Relaxed structures: amorphous Si92Zr8 oxynitride with 10% N

A learned potential made each cell by melting and quenching, and DFT then relaxed it at 0 K.

A cell of the glass, with its volume free (N6O59Si31Zr3), relaxed in r2SCAN+rVV10:
99
Lattice="11.4311 0 0 0 11.4311 0 0 0 11.4311" pbc="T T T"
O 0.561 2.404 0.089
Si 6.933 3.618 0.138
O 7.703 5.061 0.053
O 5.644 8.236 0.134
O 4.248 6.116 0.411
Si 8.775 10.982 0.363
O 9.949 3.987 0.559
O 1.417 6.586 0.613
N 2.617 4.027 0.716
Si 9.178 5.421 0.688
Si 4.286 4.522 0.837
Si 6.63 9.309 0.816
O 11.183 8.604 0.851
Si 1.64 2.683 1.294
O 5.614 10.463 1.382
O 2.554 1.381 1.599
O 7.016 2.973 1.644
O 9.347 10.815 1.833
O 8.899 5.936 2.195
O 7.273 8.576 2.174
O 0.66 11.078 2.219
N 4.8 4.258 2.446
O 3.107 10.308 2.366
N 0.118 5.474 2.499
Si 1.354 6.486 2.477
Zr 10.837 9.675 2.508
Si 2.129 0.163 2.605
O 0.797 2.879 2.674
Si 4.683 10.435 2.686
O 2.88 6.12 2.89
Si 6.277 3.535 2.978
Si 11.357 4.083 3.349
O 1.08 7.914 3.312
O 4.794 0.455 3.363
O 9.753 3.687 3.373
Si 8.83 5.015 3.545
O 7.261 4.636 3.638
Si 3.766 4.962 3.607
Si 6.744 8.662 3.702
O 5.207 9.232 3.662
O 2.075 0.593 4.154
O 6.033 2.482 4.177
O 2.836 3.879 4.34
O 6.761 7.257 4.504
O 10.826 9.299 4.474
O 7.679 9.69 4.551
Si 5.253 1.177 4.726
O 4.706 5.59 4.732
O 9.376 5.746 4.899
Si 0.57 8.274 4.903
N 0.32 4.403 5.024
Si 5.993 6.203 5.444
O 6.061 0.083 5.565
Si 2.433 1.104 5.639
Si 1.816 3.903 5.628
O 3.994 1.546 5.654
Si 10.753 5.552 5.774
O 0.06 7.007 5.767
O 1.744 8.968 5.775
Si 7.301 10.545 5.881
O 1.606 2.384 6.122
O 6.929 5.096 6.124
O 8.479 0.191 6.204
O 5.237 6.955 6.706
O 2.044 11.4 6.699
O 6.978 2.46 6.828
O 2.482 4.787 6.805
O 9.571 2.603 6.868
Si 2.336 9.858 7.007
Si 8.334 1.556 7.055
O 6.872 9.516 7.08
O 3.96 9.706 7.112
Si 6.786 4.018 7.337
O 10.477 5.053 7.329
Zr 5.312 8.55 7.837
Si 9.652 3.813 7.983
O 5.36 4.298 8.019
Zr 3.783 5.565 8.066
O 2.853 7.402 8.065
O 8.107 4.293 8.265
O 1.71 9.578 8.495
O 8.358 1.059 8.604
O 5.162 7.054 9.348
Si 2.083 8.187 9.258
N 10.083 3.005 9.483
O 2.864 5.401 9.823
Si 8.84 1.855 9.909
O 0.664 7.638 9.877
O 0.501 4.744 10.437
O 3.183 8.267 10.497
O 7.532 2.537 10.557
Si 10.988 3.489 10.845
Si 4.537 7.366 10.833
O 9.418 0.794 11.012
Si 1.912 5.168 11.086
N 7.703 9.974 11.167
O 5.348 3.824 11.261
O 10.047 6.514 11.268
Si 0.004 7.355 11.33

A cell of the glass, with its volume free (N6O57Si31Zr2), relaxed in r2SCAN+rVV10:
96
Lattice="11.0279 0 0 0 11.0279 0 0 0 11.0279" pbc="T T T"
Si 3.093 5.438 0.018
O 0.638 10.947 0.132
O 7.988 10.527 0.152
O 5.519 1.022 0.469
Si 1.866 9.986 0.575
Si 9.658 7.79 0.87
Zr 9.801 10.85 0.91
O 3.209 2.062 1.148
O 6.671 6.468 1.342
N 3.402 10.415 1.343
Si 4.255 0.854 1.45
Si 10.363 2.789 1.484
O 3.014 4.696 1.451
O 9.668 6.381 1.648
O 0.875 3.17 1.723
Si 2.465 3.251 1.943
N 9.79 9.07 2.001
O 9.962 1.341 2.097
O 9.367 3.846 2.143
N 1.416 9.213 2.062
Si 2.95 9.456 2.735
Si 9.398 5.287 2.826
O 4.867 1.015 2.933
Si 6.651 6.419 2.951
O 3.654 8.019 3.025
Si 0.092 8.991 3.082
O 5.151 5.925 3.349
O 7.906 5.5 3.446
O 2.815 3.089 3.512
O 6.968 7.851 3.635
O 10.618 5.259 3.909
Si 3.836 6.696 3.949
O 0.461 7.631 3.881
O 2.826 10.268 4.119
N 2.428 5.693 4.231
O 6.271 10.213 4.152
Si 5.594 0.639 4.297
O 10.91 10.082 4.297
Si 0.776 6.2 4.539
O 6.717 1.744 4.671
Si 2.942 4.111 4.756
Si 7.095 8.981 4.777
O 8.603 9.363 5.162
O 4.494 4.132 5.253
O 4.27 7.159 5.431
O 4.493 0.595 5.504
Si 3.062 10.867 5.59
Si 10.063 9.845 5.673
O 2.007 3.559 5.948
O 1.963 0.896 6.083
O 0.546 6.274 6.147
Si 7.192 1.865 6.218
O 6.412 8.441 6.161
O 8.735 2.333 6.368
Si 5.428 7.195 6.545
O 10.019 0.109 6.629
Si 5.353 4.331 6.62
O 10.763 8.718 6.582
O 3.01 9.564 6.603
O 7.008 0.354 6.821
N 6.296 5.754 6.751
Si 1.747 2.28 6.904
O 6.309 3.047 6.906
Si 9.829 1.559 7.298
O 0.202 2.349 7.334
Si 10.939 7.271 7.26
O 4.256 4.418 7.8
O 9.481 6.751 7.756
Si 4.1 9.288 7.75
O 4.575 7.754 7.862
O 2.737 2.324 8.194
Zr 7.891 5.703 8.227
Si 6.43 10.806 8.256
N 4.807 10.545 8.39
O 0.964 7.391 8.502
O 9.283 1.53 8.837
O 7.362 9.561 8.832
Si 3.695 3.415 8.926
O 8.75 4.091 8.904
O 6.739 1.063 9.155
O 6.784 6.239 9.721
Si 8.874 2.774 9.836
O 4.953 2.865 9.765
O 2.823 4.305 9.932
Si 1.215 7.671 10.073
Si 6.137 1.929 10.33
O 2.147 8.996 10.304
Si 7.406 9.212 10.429
O 7.504 2.722 10.746
O 10.859 7.925 10.827
O 5.978 8.514 10.849
O 10.095 2.746 10.907
O 4.466 6.268 10.928
O 1.871 6.45 10.867
O 8.44 8.021 10.854
Si 5.96 6.875 10.971

A cell of the glass, with its volume free (N8O60Si33Zr3), relaxed in r2SCAN+rVV10:
104
Lattice="11.316 0 0 0 11.316 0 0 0 11.316" pbc="T T T"
Si 5.098 0.925 0.029
Si 9.243 7.158 0.041
O 10.865 7.159 0.037
O 6.319 2.015 0.122
O 3.895 4.515 0.3
N 2.484 6.907 0.285
O 8.827 5.745 0.754
Si 3.453 3.11 0.913
O 8.973 8.524 0.87
O 10.155 11.007 1.022
O 5.704 8.884 1.19
Si 10.707 1.182 1.336
Si 5.568 7.291 1.336
O 5.122 0.128 1.45
O 7.621 10.647 1.425
O 2.003 3.336 1.603
Si 9.064 9.95 1.612
O 7.354 4.06 1.732
Si 2.713 7.531 1.887
Si 6.125 10.247 1.872
O 4.486 2.812 2.104
O 6.817 6.675 2.099
O 0.763 1.154 2.196
O 9.621 2.107 2.178
Si 8.014 5.58 2.195
O 4.219 6.995 2.204
O 2.689 9.155 2.302
Si 1.369 2.525 2.845
O 1.535 6.858 2.789
Zr 6.22 2.813 2.973
O 9.377 9.69 3.18
O 7.368 1.21 3.541
O 0.146 3.332 3.546
O 6.071 10.135 3.507
N 8.835 5.628 3.583
O 0.623 10.194 3.642
Si 10.037 2.546 3.726
Si 2.184 9.763 3.762
O 2.487 2.154 3.94
O 5.032 1.184 4.168
Si 10.586 9.494 4.232
Si 6.372 0.206 4.285
Si 1.127 7.275 4.305
N 6.357 4.225 4.367
O 10.956 7.923 4.415
O 10.364 1.148 4.462
O 3.02 10.962 4.488
Si 3.488 1.193 4.724
O 8.96 3.244 4.691
Si 8.122 4.659 4.694
O 2.196 8.46 4.748
O 1.352 6.027 5.28
O 5.545 6.707 5.568
O 10.156 10.207 5.641
Si 6.009 5.152 5.766
O 6.766 11.15 5.806
Si 10.237 0.503 5.917
O 3.73 1.874 6.181
O 7.641 5.192 6.191
O 0.29 0.876 6.726
O 8.912 1.073 6.68
O 6.354 2.273 6.66
Si 7.31 0.973 6.878
N 4.874 4.461 6.927
Si 1.616 6.254 6.856
Zr 6.123 8.114 6.888
Si 4.829 2.738 7.072
O 3.175 6.65 7.137
O 0.583 7.434 7.304
O 7.988 8.28 7.391
O 1.287 4.826 7.542
Si 4.349 5.807 7.929
O 5.48 9.692 7.966
O 0.9 10.012 7.955
Si 0.761 0.282 8.17
N 5.764 6.725 8.337
O 7 0.534 8.374
Si 0.334 8.586 8.417
O 4.414 2.303 8.582
O 2.167 0.848 8.753
Si 8.498 8.503 8.915
O 10.098 8.746 8.875
O 10.981 3.306 8.966
Si 0.981 4.238 9.008
Si 6.323 10.548 9.045
O 10.826 0.644 9.147
O 3.603 5.555 9.35
Si 3.08 1.998 9.47
O 2.163 3.308 9.556
O 7.622 9.713 9.582
O 1.226 8.123 9.674
Si 10.41 2.056 9.826
Si 6.579 6.385 9.824
O 6.858 4.766 9.901
O 8.845 2.339 10.034
O 0.804 5.464 10.016
N 8.174 7.165 9.965
O 5.362 11.11 10.219
Si 1.008 6.904 10.709
Si 3.813 5.953 10.912
N 3.627 1.78 11.091
Zr 7.599 3.432 11.07
N 5.373 6.684 11.071
O 11.065 1.996 11.305

A cell of the glass, with its volume free (N6O59Si31Zr3), relaxed in r2SCAN+rVV10:
99
Lattice="11.1428 0 0 0 11.1428 0 0 0 11.1428" pbc="T T T"
N 2.948 2.052 0.186
O 2.509 7.1 0.164
Si 7.218 3.046 0.252
O 5.314 8.866 0.333
Zr 1.618 0.502 0.442
Si 4.55 1.774 0.65
O 9.018 6.887 0.568
O 10.439 3.733 0.777
Si 3.604 6.074 0.781
O 4.743 0.191 0.99
O 2.85 4.753 1.352
Si 9.699 10.493 1.534
Si 2.733 3.127 1.611
O 6.996 3.353 1.862
O 4.383 6.933 1.925
Si 8.595 7.649 1.897
Si 5.317 8.265 1.85
O 9.522 8.985 2.004
O 0.054 11.088 2.024
O 8.515 0.27 2.123
N 4.415 2.635 2.129
N 1.276 2.573 2.241
Si 10.938 3.399 2.305
N 6.918 7.864 2.26
O 4.695 9.388 2.838
O 9.612 2.55 2.894
Si 5.876 2.819 2.947
O 2.434 10.949 2.952
O 10.928 4.838 3.069
Si 8.517 1.41 3.26
N 8.837 6.704 3.302
Si 0.887 11.053 3.503
O 6.93 1.693 3.641
Si 7.243 7.153 3.792
Si 3.81 10.355 3.783
Si 10.264 6.01 3.952
O 0.368 9.655 4.035
O 6.256 5.947 4.169
O 0.259 7.13 4.28
O 4.597 0.47 4.399
O 5.443 3.509 4.377
O 9.131 0.658 4.547
O 0.558 1.005 4.668
O 7.049 8.292 4.932
O 3.226 9.399 4.948
Si 11.106 8.514 5.082
Si 6.122 4.744 5.209
O 9.803 5.465 5.393
O 9.554 8.557 5.41
Si 10.3 1.333 5.454
O 10.035 2.914 5.619
O 7.565 4.132 5.598
Zr 5.577 1.392 5.928
Si 9.118 4.18 6.045
Si 8.123 8.651 6.082
O 5.169 5.163 6.428
O 2.502 6.499 6.472
O 0.754 8.791 6.455
Zr 2.681 8.443 6.562
O 7.452 1.504 6.67
O 7.936 10.122 6.654
O 10.04 0.63 6.888
O 4.505 2.718 6.971
O 5.24 11.003 7.075
O 7.896 7.532 7.233
Si 8.452 0.381 7.263
Si 4.555 4.199 7.616
O 9.151 4.423 7.62
O 0.618 5.175 7.868
Si 2.043 5.926 7.914
O 3.878 8.977 8.01
O 3.186 4.816 8.26
Si 5.08 9.986 8.296
Si 10.388 4.737 8.598
Si 7.407 7.887 8.737
O 6.412 9.144 8.675
O 5.642 4.251 8.799
O 1.923 7.328 8.847
O 8.417 0.292 8.858
O 10.607 3.354 9.367
O 6.642 6.647 9.389
O 9.929 5.922 9.549
O 8.746 8.282 9.565
O 4.764 10.801 9.661
Si 6.048 5.278 9.968
Si 9.77 7.289 10.343
Si 1.662 8.104 10.349
Si 8.372 0.394 10.443
O 0.061 7.95 10.615
Si 10.213 2.65 10.75
O 1.928 9.704 10.685
O 0.123 1.4 10.79
O 7.252 4.525 10.751
N 8.565 2.066 10.908
O 5.852 2.258 10.937
O 4.742 5.596 10.866
Si 5.502 10.408 11.041
O 7.049 10.82 11.01
O 9.587 10.633 11.081

A cell of the glass, with its volume free (N6O59Si31Zr3), relaxed in r2SCAN+rVV10:
99
Lattice="11.3285 0 0 0 11.3285 0 0 0 11.3285" pbc="T T T"
Si 2.342 8.392 0.049
O 3.111 0.993 0.129
Si 10.391 1.611 0.333
O 10.991 6.719 0.268
O 6.288 6.7 0.412
O 9.841 9.767 0.429
O 0.669 1.749 0.519
O 3.337 7.169 0.597
Si 6.13 5.103 0.924
Si 3.018 5.511 1.119
O 1.302 8.789 1.236
O 5.044 10.968 1.246
Si 1.999 1.251 1.262
O 7.655 10.702 1.41
Si 0.061 6.004 1.681
Si 9.23 10.622 1.71
N 9.862 0.859 1.846
O 4.6 5.418 1.793
O 10.161 4.961 1.929
N 1.626 5.625 1.966
O 7.334 4.894 2.051
Si 6.243 10.325 2.086
O 1.789 11.185 2.091
O 6.148 8.722 2.2
O 2.46 2.307 2.385
Zr 4.625 7.576 2.464
Si 1.862 9.643 2.518
Si 8.784 4.593 2.717
O 3.316 9.034 2.837
O 10.84 7.118 2.982
O 9.584 9.652 2.961
O 9.018 3.064 3.197
Si 9.96 1.744 3.341
Si 10.676 8.701 3.645
O 6.216 10.888 3.592
O 0.189 1.987 3.677
O 0.789 9.384 3.719
Si 1.791 2.253 3.87
O 8.85 5.592 4.045
O 4.719 7 4.305
O 1.887 3.716 4.484
Si 10.171 6.396 4.46
O 9.377 0.931 4.619
O 2.608 1.201 4.777
N 9.996 7.995 5.046
O 11.267 5.449 5.105
Si 6.427 10.313 5.072
O 7.472 9.071 5.2
O 2.491 6.01 5.303
Si 1.418 4.858 5.481
Si 3.857 6.762 5.654
O 5.059 9.903 5.737
O 7.148 0.277 5.81
Si 8.858 8.834 6.019
Si 8.798 0.483 6.054
O 3.273 8.127 6.268
Si 2.949 0.934 6.384
O 9.419 10.33 6.355
O 2.681 10.648 6.607
O 4.815 5.969 6.685
Si 3.832 9.545 6.737
N 4.481 1.309 6.962
O 1.363 4.292 6.974
O 1.638 1.627 7.087
O 8.692 1.498 7.288
O 8.629 7.906 7.332
Zr 6.264 1.176 7.651
Si 1.183 2.942 7.873
Si 4.946 5.504 8.223
O 4.385 9.306 8.244
O 6.71 10.587 8.235
O 10.98 2.897 8.32
O 5.709 4.079 8.321
O 3.457 5.463 8.842
Si 9.202 7.854 8.839
O 10.559 7.007 8.975
O 2.191 3.116 9.142
O 5.798 6.599 9.061
O 9.64 9.417 9.131
Si 5.558 9.952 9.142
Zr 9.248 2.59 9.169
O 8.19 4.275 9.208
O 7.021 2.102 9.341
Si 6.692 3.712 9.628
Si 2.468 4.571 9.745
O 1.036 5.33 9.815
O 8.138 7.38 9.931
O 4.96 11.248 9.941
Si 0.33 6.725 10.119
O 1.47 7.911 10.112
N 10.011 0.678 10.245
Si 6.55 7.341 10.265
O 6.05 8.889 10.273
Si 9.835 10.426 10.305
N 6.017 4.038 11.068
O 3.269 9.67 11.096
O 9.691 2.963 11.176
O 3.063 4.468 11.236
Si 4.094 11.072 11.281

A cell of the glass, with its volume free (N6O57Si31Zr2), relaxed in r2SCAN+rVV10:
96
Lattice="11.1695 0 0 0 11.1695 0 0 0 11.1695" pbc="T T T"
N 8.267 1.644 0.1
Si 9.61 2.768 0.161
O 0.958 4.618 0.235
O 3.238 5.989 0.312
Zr 4.506 7.519 0.28
O 8.781 8.56 0.34
O 10.998 1.926 0.415
O 4.124 9.501 0.374
O 5.892 0.292 0.7
Si 0.251 0.431 0.807
Si 4.309 11.079 0.784
Si 8.863 7.055 0.925
O 10.371 6.479 0.951
Si 7.047 1.275 1.298
O 9.712 3.938 1.298
Si 10.952 4.989 1.272
O 10.084 10.786 1.378
O 6.286 2.691 1.694
O 5.637 7.278 1.818
O 3.736 0.216 2.284
N 1.013 0.286 2.342
O 8.23 7.057 2.407
O 7.68 0.658 2.638
O 0.435 4.959 2.734
O 6.622 5.062 2.819
Si 6.723 6.658 2.848
Si 10.631 10.849 2.923
Si 6.696 3.476 3.046
Si 2.437 0.128 3.254
O 8.138 2.929 3.525
O 10.884 9.429 3.655
O 1.154 7.272 3.776
O 9.825 0.641 3.911
Si 1.009 5.691 4.01
N 2.458 9.684 4.004
Si 8.339 1.359 4.066
O 5.68 3.157 4.297
O 6.451 7.272 4.307
Si 1.035 8.779 4.313
O 2.448 5.059 4.366
O 2.411 1.08 4.589
O 7.213 0.656 5.048
O 4.765 10.814 4.976
O 11.133 5.393 5.227
Si 3.623 9.712 5.245
O 8.932 2.124 5.623
Si 5.951 7.999 5.644
O 4.342 8.287 5.569
Si 5.819 3.887 5.725
O 4.652 4.997 5.848
Si 6.179 10.918 5.792
O 7.195 4.73 5.857
Si 3.055 4.861 5.852
O 0.815 8.728 5.946
O 6.719 9.395 5.905
O 8.956 6.581 6.339
O 2.681 3.401 6.405
Si 10.056 2.712 6.468
Zr 2.178 1.536 6.558
O 0.249 1.972 6.649
Si 10.313 5.722 6.556
O 2.84 10.211 6.646
O 2.457 6.072 6.739
Si 7.536 5.955 6.85
O 6.347 7.038 6.883
O 5.768 2.859 6.953
N 9.789 4.196 7.196
Si 1.555 9.361 7.24
O 5.769 0.297 7.279
O 0.032 6.434 7.699
Si 6.042 1.706 8.039
Si 1.621 6.558 8.02
O 0.734 10.557 7.955
O 1.934 8.154 8.252
O 2.716 1.522 8.484
N 7.696 5.401 8.499
O 7.584 1.683 8.56
Si 8.968 4.297 8.699
O 7.902 7.957 9.144
O 9.915 0.716 9.169
O 5.124 2.014 9.321
O 2.013 5.659 9.262
Si 10.995 10.678 9.301
O 10.158 9.296 9.398
Si 8.372 0.868 9.744
Si 7.231 6.578 9.699
Si 3.553 2.001 9.782
N 9.644 3.517 9.862
O 7.844 10.497 9.869
O 5.669 6.873 9.984
Si 8.659 9.102 9.989
O 3.103 3.484 10.319
O 0.768 10.873 10.608
Si 2.359 4.895 10.654
O 3.46 0.907 10.976
O 7.956 6.134 11.087
